Relaxed structures from a DFT study of B on In's site at the P core of the Lomer edge dislocation in InP (F-43m)

They can include metastable forms and reference structures, such as a clean host or a free molecule. Learned potentials proposed many of the starting structures, and made any amorphous part.

The defect in the dipole's cell (BIn279P280), relaxed in r2SCAN:
560
Lattice="20.6708 -20.9767 -2.0937 20.6722 20.9767 2.0832 0 0 16.707" pbc="T T T"
In 20.725 -18.753 -0.006
P 22.88 -17.25 -0.007
P 18.756 -17.193 -0.005
In 21.258 -12.775 -0.006
In 25.392 -12.804 -0.01
In 17.202 -12.651 -0.004
In 13.126 -12.458 -0.004
P 23.342 -11.264 -0.008
P 27.549 -11.348 -0.013
P 19.277 -11.205 -0.005
P 11.019 -11.102 -0.003
P 15.225 -11.104 -0.004
In 8.947 -6.92 -0.002
In 13.086 -6.92 -0.004
In 17.176 -6.837 -0.004
In 25.31 -6.759 -0.011
In 21.18 -6.746 -0.005
In 29.527 -6.643 0.036
P 11.017 -5.536 -0.003
P 6.929 -5.436 -0.002
P 15.103 -5.435 -0.004
P 19.112 -5.229 -0.006
P 23.215 -5.229 -0.008
P 27.361 -5.198 -0.022
P 35.957 -5.138 0.026
In 9.656 -1.225 -0.004
In 12.395 -1.224 -0.003
In 1.589 -0.763 -0.002
In 5.735 -0.846 -0.003
In 16.321 -0.845 -0.005
In 20.484 -0.768 -0.005
In 29.107 -0.796 0.026
In 24.716 -0.74 -0.004
In 38.737 -0.718 -0.008
In 33.75 -6.553 0.107
In 34.517 -0.653 0.073
P 31.529 -4.867 0.373
P 20.262 -20.196 2.085
In 23.131 -15.78 2.084
In 19.011 -15.736 2.086
P 25.286 -14.306 2.082
P 21.118 -14.246 2.085
P 17.117 -14.082 2.086
In 19.283 -9.761 2.084
In 23.343 -9.77 2.083
In 27.516 -9.818 2.081
In 11.016 -9.697 2.086
In 15.207 -9.7 2.085
P 8.918 -8.327 2.086
P 13.114 -8.326 2.085
P 17.261 -8.258 2.085
P 25.429 -8.266 2.082
P 21.299 -8.223 2.083
P 29.585 -8.231 2.08
In 11.025 -4.127 2.086
In 7.071 -4.019 2.086
In 14.981 -4.017 2.085
B 31.004 -3.971 2.081
In 18.897 -3.766 2.083
In 23.02 -3.745 2.082
In 27.242 -3.733 2.081
In 36.148 -3.545 2.079
P 9.076 -2.576 2.085
P 12.975 -2.575 2.086
P 29.613 -2.489 2.08
P 5.268 -2.278 2.087
P 16.79 -2.279 2.084
P 20.888 -2.225 2.083
P 25.069 -2.223 2.082
P 38.411 -2.185 2.079
P 34.06 -2.105 2.08
In 8.514 2.012 2.086
In 13.545 2.011 2.084
In 4.227 2.186 2.087
In 17.839 2.182 2.083
In 22.026 2.208 2.082
In 26.138 2.2 2.082
In 37.32 2.269 2.079
In 29.931 2.719 2.081
In 33.487 2.747 2.08
P 11.03 3.216 2.084
P 6.472 3.619 2.085
P 15.591 3.616 2.083
P 19.865 3.715 2.083
P 24.017 3.739 2.083
P 27.825 4.041 2.081
P 35.589 4.07 2.08
P 31.695 4.447 2.08
In 8.944 8.014 2.084
In 13.1 8.018 2.085
In 17.318 8.181 2.082
In 21.457 8.197 2.083
In 25.511 8.32 2.082
In 29.584 8.52 2.081
P 11.018 9.615 2.081
P 15.156 9.642 2.082
P 19.371 9.715 2.084
P 23.436 9.768 2.082
P 27.484 9.871 2.082
In 25.525 14.141 2.081
In 21.508 14.235 2.082
In 17.333 14.258 2.09
P 23.587 15.745 2.083
P 19.472 15.752 2.087
P 31.532 -4.869 3.786
In 29.526 -6.642 4.123
In 33.755 -6.556 4.053
P 35.958 -5.137 4.133
In 29.107 -0.798 4.134
In 34.517 -0.653 4.086
P 26.785 0.755 4.145
P 30.615 1.307 4.147
In 20.717 -18.756 4.175
P 22.872 -17.252 4.173
P 18.745 -17.199 4.177
In 21.256 -12.775 4.175
In 25.391 -12.804 4.175
In 17.201 -12.65 4.175
In 13.124 -12.458 4.172
P 23.341 -11.265 4.174
P 27.548 -11.348 4.176
P 19.276 -11.205 4.174
P 11.016 -11.103 4.174
P 15.223 -11.105 4.174
In 8.947 -6.92 4.175
In 13.085 -6.92 4.174
In 17.175 -6.837 4.173
In 25.31 -6.758 4.174
In 21.18 -6.745 4.171
P 11.016 -5.535 4.174
P 6.929 -5.436 4.175
P 15.102 -5.435 4.174
P 19.111 -5.229 4.173
P 23.215 -5.228 4.173
P 27.361 -5.196 4.185
In 9.656 -1.224 4.174
In 12.395 -1.224 4.174
In 1.589 -0.763 4.177
In 5.735 -0.846 4.176
In 16.322 -0.845 4.172
In 20.484 -0.768 4.171
In 24.717 -0.74 4.168
In 38.736 -0.718 4.165
P 7.944 0.622 4.175
P 14.111 0.62 4.173
P 3.77 0.743 4.176
P 18.297 0.736 4.171
P 22.502 0.757 4.169
P 36.744 0.863 4.173
P 32.851 1.349 4.16
In 11.027 4.81 4.174
In 6.66 5.108 4.176
In 15.395 5.108 4.172
In 19.595 5.193 4.171
In 23.725 5.214 4.167
In 27.704 5.487 4.163
In 35.693 5.5 4.169
In 31.693 5.808 4.164
P 8.925 6.452 4.175
P 13.127 6.452 4.173
P 17.436 6.672 4.172
P 21.616 6.717 4.17
P 25.606 6.881 4.168
P 29.59 7.123 4.168
P 33.795 7.125 4.168
In 10.999 11.16 4.174
In 15.173 11.183 4.173
In 19.35 11.221 4.172
In 23.419 11.218 4.17
In 27.496 11.277 4.17
P 17.259 12.728 4.173
P 25.443 12.718 4.17
P 13.073 12.755 4.173
P 21.401 12.755 4.171
In 19.734 17.241 4.172
In 23.835 17.209 4.171
P 21.864 18.76 4.171
In 31.669 -3.463 6.107
In 27.55 -9.779 6.249
In 31.697 -9.772 6.243
P 29.624 -8.168 6.236
In 36.111 -3.654 6.242
P 38.339 -2.202 6.246
P 34.021 -2.098 6.203
In 26.134 2.207 6.23
In 29.923 2.709 6.233
In 33.479 2.74 6.245
P 27.824 4.041 6.246
P 31.687 4.44 6.245
P 20.231 -20.207 6.258
In 23.126 -15.781 6.264
In 19.003 -15.741 6.267
P 25.283 -14.307 6.264
P 21.111 -14.249 6.264
P 17.112 -14.084 6.263
In 19.286 -9.758 6.261
In 23.352 -9.765 6.262
In 11.015 -9.699 6.263
In 15.207 -9.701 6.263
P 8.918 -8.328 6.263
P 13.114 -8.327 6.262
P 17.261 -8.259 6.262
P 25.438 -8.261 6.265
P 21.305 -8.222 6.26
In 11.018 -4.126 6.263
In 7.063 -4.017 6.263
In 14.975 -4.017 6.263
In 18.887 -3.766 6.261
In 23 -3.741 6.261
In 27.227 -3.675 6.268
P 9.069 -2.574 6.261
P 12.969 -2.576 6.264
P 5.255 -2.279 6.263
P 16.782 -2.278 6.262
P 20.871 -2.222 6.261
P 25.031 -2.211 6.262
P 29.343 -2.148 6.284
In 8.51 2.011 6.264
In 13.542 2.012 6.262
In 4.221 2.185 6.266
In 17.836 2.183 6.259
In 22.02 2.209 6.255
In 37.306 2.263 6.262
P 11.026 3.216 6.264
P 6.467 3.618 6.265
P 15.588 3.616 6.262
P 19.861 3.717 6.26
P 24.011 3.741 6.251
P 35.579 4.067 6.259
In 8.943 8.013 6.266
In 13.099 8.018 6.261
In 17.317 8.182 6.262
In 21.456 8.197 6.257
In 25.51 8.319 6.256
In 29.583 8.517 6.256
P 11.018 9.614 6.268
P 15.155 9.643 6.264
P 19.37 9.715 6.259
P 23.436 9.768 6.258
P 27.484 9.87 6.258
In 25.525 14.14 6.26
In 21.508 14.234 6.262
In 17.334 14.258 6.256
P 23.588 15.745 6.259
P 19.472 15.752 6.257
In 20.701 -18.763 8.349
P 22.861 -17.257 8.35
P 18.723 -17.214 8.349
In 21.259 -12.772 8.349
In 25.404 -12.79 8.346
In 17.2 -12.649 8.349
P 23.344 -11.262 8.35
P 27.562 -11.324 8.343
P 19.277 -11.205 8.349
P 15.218 -11.108 8.35
In 13.086 -6.919 8.35
In 17.18 -6.836 8.35
In 21.191 -6.743 8.348
In 25.346 -6.737 8.35
In 29.594 -6.624 8.334
In 33.795 -6.621 8.325
P 19.117 -5.23 8.348
P 23.227 -5.227 8.348
P 35.972 -5.162 8.338
P 31.693 -5.02 8.263
In 20.467 -0.766 8.349
In 34.408 -0.667 8.323
In 38.697 -0.735 8.337
P 22.477 0.767 8.349
P 26.697 0.814 8.347
P 36.681 0.825 8.337
P 30.58 1.364 8.345
P 32.813 1.366 8.343
In 19.59 5.195 8.348
In 23.72 5.217 8.339
In 27.698 5.483 8.337
In 35.686 5.501 8.345
In 31.687 5.8 8.334
P 21.611 6.718 8.345
P 25.603 6.88 8.342
P 29.586 7.118 8.342
P 33.786 7.122 8.342
In 15.14 11.232 8.327
In 19.347 11.221 8.347
In 23.419 11.215 8.348
In 27.496 11.273 8.348
P 17.26 12.735 8.345
P 25.444 12.716 8.348
P 21.402 12.753 8.349
P 13.058 12.86 8.285
In 19.697 17.242 8.344
In 23.818 17.21 8.347
P 21.837 18.757 8.345
In 13.119 -12.464 8.35
P 11.013 -11.106 8.351
In 8.948 -6.92 8.351
P 11.017 -5.536 8.351
P 6.931 -5.436 8.351
P 15.104 -5.436 8.35
P 27.405 -5.179 8.352
In 9.649 -1.224 8.351
In 12.388 -1.223 8.351
In 1.568 -0.766 8.352
In 5.724 -0.846 8.352
In 16.313 -0.845 8.35
In 24.674 -0.738 8.35
In 28.963 -0.648 8.359
P 7.935 0.621 8.352
P 14.104 0.621 8.352
P 3.755 0.739 8.353
P 18.285 0.739 8.35
In 11.025 4.813 8.352
In 6.658 5.109 8.355
In 15.39 5.111 8.35
P 8.923 6.454 8.356
P 13.124 6.457 8.353
P 17.433 6.674 8.351
P 20.231 -20.208 10.438
In 23.131 -15.776 10.434
In 19.004 -15.741 10.431
P 25.289 -14.299 10.434
P 21.113 -14.249 10.434
P 17.113 -14.084 10.436
In 19.289 -9.757 10.437
In 23.358 -9.759 10.435
In 27.557 -9.775 10.434
In 31.698 -9.78 10.434
In 11.016 -9.699 10.438
In 15.208 -9.701 10.437
P 8.918 -8.328 10.439
P 13.114 -8.327 10.438
P 17.263 -8.259 10.437
P 25.446 -8.255 10.435
P 21.307 -8.221 10.436
P 29.629 -8.173 10.434
In 11.018 -4.127 10.439
In 7.062 -4.018 10.44
In 14.974 -4.017 10.438
In 18.888 -3.767 10.437
In 23.003 -3.742 10.436
In 27.249 -3.662 10.435
In 36.129 -3.658 10.433
In 31.703 -3.511 10.434
P 9.068 -2.576 10.439
P 12.968 -2.575 10.439
P 5.255 -2.28 10.441
P 16.782 -2.279 10.437
P 20.872 -2.222 10.437
P 25.034 -2.211 10.436
P 38.342 -2.202 10.432
P 29.359 -2.129 10.435
P 34.023 -2.116 10.433
In 8.505 2.011 10.441
In 13.537 2.015 10.439
In 4.213 2.184 10.442
In 17.826 2.186 10.438
In 22.003 2.215 10.437
In 26.099 2.243 10.436
In 37.277 2.238 10.432
In 29.919 2.748 10.434
In 33.471 2.746 10.434
P 11.023 3.219 10.442
P 6.462 3.618 10.443
P 15.581 3.62 10.441
P 19.848 3.723 10.44
P 23.984 3.759 10.437
P 27.81 4.058 10.435
P 35.575 4.065 10.433
P 31.694 4.46 10.434
In 8.952 8.032 10.437
In 13.1 8.035 10.435
In 17.307 8.197 10.432
In 21.455 8.196 10.436
In 25.51 8.313 10.435
In 29.582 8.509 10.434
P 11.025 9.641 10.431
P 15.148 9.671 10.424
P 19.37 9.717 10.436
P 23.437 9.764 10.436
P 27.484 9.864 10.435
In 25.527 14.14 10.435
In 21.515 14.236 10.436
In 17.357 14.253 10.436
P 23.591 15.746 10.436
P 19.482 15.755 10.435
In 20.717 -18.756 12.521
P 22.874 -17.252 12.52
P 18.745 -17.199 12.52
In 21.26 -12.774 12.521
In 25.404 -12.791 12.523
In 17.203 -12.65 12.524
In 13.125 -12.458 12.528
P 23.345 -11.263 12.52
P 27.562 -11.325 12.525
P 19.279 -11.205 12.524
P 11.017 -11.103 12.527
P 15.224 -11.105 12.526
In 8.948 -6.92 12.527
In 13.087 -6.92 12.526
In 17.18 -6.837 12.525
In 21.191 -6.744 12.525
In 25.346 -6.737 12.52
In 29.594 -6.624 12.534
In 33.795 -6.622 12.543
P 11.017 -5.536 12.527
P 6.931 -5.436 12.528
P 15.105 -5.436 12.526
P 19.117 -5.231 12.525
P 23.227 -5.228 12.524
P 27.404 -5.179 12.518
P 35.971 -5.162 12.528
In 9.649 -1.225 12.527
In 12.388 -1.223 12.528
In 1.568 -0.766 12.531
In 5.724 -0.847 12.529
In 16.313 -0.845 12.526
In 20.467 -0.766 12.524
In 24.674 -0.738 12.521
In 34.408 -0.667 12.543
In 38.697 -0.736 12.527
In 28.962 -0.647 12.511
P 7.936 0.62 12.529
P 14.105 0.62 12.526
P 3.755 0.738 12.53
P 18.284 0.738 12.525
P 22.477 0.766 12.524
P 26.697 0.814 12.524
P 36.681 0.825 12.528
P 30.58 1.364 12.524
P 32.813 1.366 12.525
In 11.026 4.821 12.527
In 6.662 5.116 12.528
In 15.388 5.118 12.527
In 19.583 5.203 12.527
In 23.718 5.218 12.534
In 27.698 5.483 12.533
In 35.687 5.501 12.521
In 31.687 5.8 12.534
P 8.927 6.466 12.527
P 13.124 6.468 12.527
P 17.425 6.688 12.527
P 21.609 6.72 12.528
P 25.602 6.88 12.528
P 29.586 7.117 12.527
P 33.787 7.122 12.525
In 15.158 11.208 12.527
In 19.351 11.221 12.526
In 23.421 11.215 12.524
In 27.497 11.273 12.522
P 17.266 12.732 12.526
P 25.445 12.716 12.523
P 13.087 12.811 12.527
P 21.405 12.755 12.525
In 19.701 17.241 12.525
In 23.818 17.211 12.524
P 21.837 18.757 12.525
P 31.693 -5.02 12.605
P 20.263 -20.196 14.611
In 23.132 -15.779 14.609
In 19.011 -15.736 14.61
P 25.288 -14.306 14.606
P 21.118 -14.246 14.61
P 17.118 -14.083 14.613
In 19.287 -9.759 14.613
In 23.352 -9.766 14.609
In 27.55 -9.78 14.62
In 31.697 -9.772 14.624
In 11.017 -9.697 14.615
In 15.21 -9.7 14.614
P 8.919 -8.327 14.616
P 13.116 -8.327 14.615
P 17.264 -8.258 14.614
P 25.438 -8.262 14.605
P 21.305 -8.222 14.613
P 29.623 -8.169 14.632
In 11.019 -4.127 14.615
In 7.063 -4.018 14.617
In 14.975 -4.018 14.614
In 18.887 -3.766 14.613
In 23 -3.741 14.61
In 27.226 -3.676 14.602
In 36.111 -3.655 14.624
P 9.069 -2.576 14.616
P 12.969 -2.577 14.615
P 5.255 -2.28 14.618
P 16.782 -2.279 14.613
P 20.871 -2.222 14.612
P 25.031 -2.211 14.609
P 38.339 -2.202 14.619
P 29.343 -2.149 14.585
In 8.511 2.012 14.615
In 13.542 2.014 14.614
In 4.223 2.186 14.615
In 17.834 2.185 14.614
In 22.018 2.211 14.617
In 26.133 2.207 14.642
In 37.306 2.263 14.603
In 29.923 2.709 14.636
In 33.479 2.74 14.623
P 11.027 3.22 14.613
P 6.469 3.62 14.614
P 15.587 3.619 14.613
P 19.858 3.719 14.612
P 24.01 3.741 14.621
P 27.824 4.042 14.624
P 35.579 4.067 14.608
P 31.687 4.44 14.623
In 8.952 8.031 14.619
In 13.1 8.035 14.619
In 17.307 8.197 14.621
In 21.454 8.199 14.616
In 25.51 8.32 14.615
In 29.583 8.517 14.612
P 11.025 9.641 14.624
P 15.148 9.671 14.63
P 19.369 9.719 14.616
P 23.435 9.768 14.613
P 27.484 9.87 14.612
In 25.527 14.14 14.611
In 21.515 14.236 14.613
In 17.357 14.253 14.616
P 23.591 15.746 14.613
P 19.482 15.755 14.615
P 34.021 -2.098 14.663
In 31.67 -3.462 14.76
P 7.944 0.622 16.704
P 14.111 0.62 16.702
P 3.771 0.743 16.705
P 18.296 0.736 16.701
P 22.501 0.758 16.702
P 26.785 0.755 16.726
P 36.744 0.863 16.691
P 30.615 1.308 16.722
P 32.851 1.349 16.708
In 11.028 4.813 16.703
In 6.662 5.11 16.703
In 15.393 5.111 16.702
In 19.594 5.194 16.702
In 23.725 5.214 16.706
In 27.704 5.487 16.707
In 35.693 5.5 16.697
In 31.693 5.808 16.704
P 8.926 6.454 16.7
P 13.127 6.457 16.701
P 17.436 6.673 16.7
P 21.615 6.717 16.703
P 25.606 6.881 16.702
P 29.59 7.123 16.701
P 33.795 7.125 16.699
In 15.14 11.233 16.727
In 19.346 11.222 16.705
In 23.419 11.217 16.701
In 27.497 11.277 16.7
P 17.26 12.736 16.708
P 25.443 12.718 16.7
P 21.401 12.755 16.701
In 19.697 17.242 16.706
In 23.818 17.21 16.702
P 21.837 18.756 16.704
P 13.057 12.861 16.77
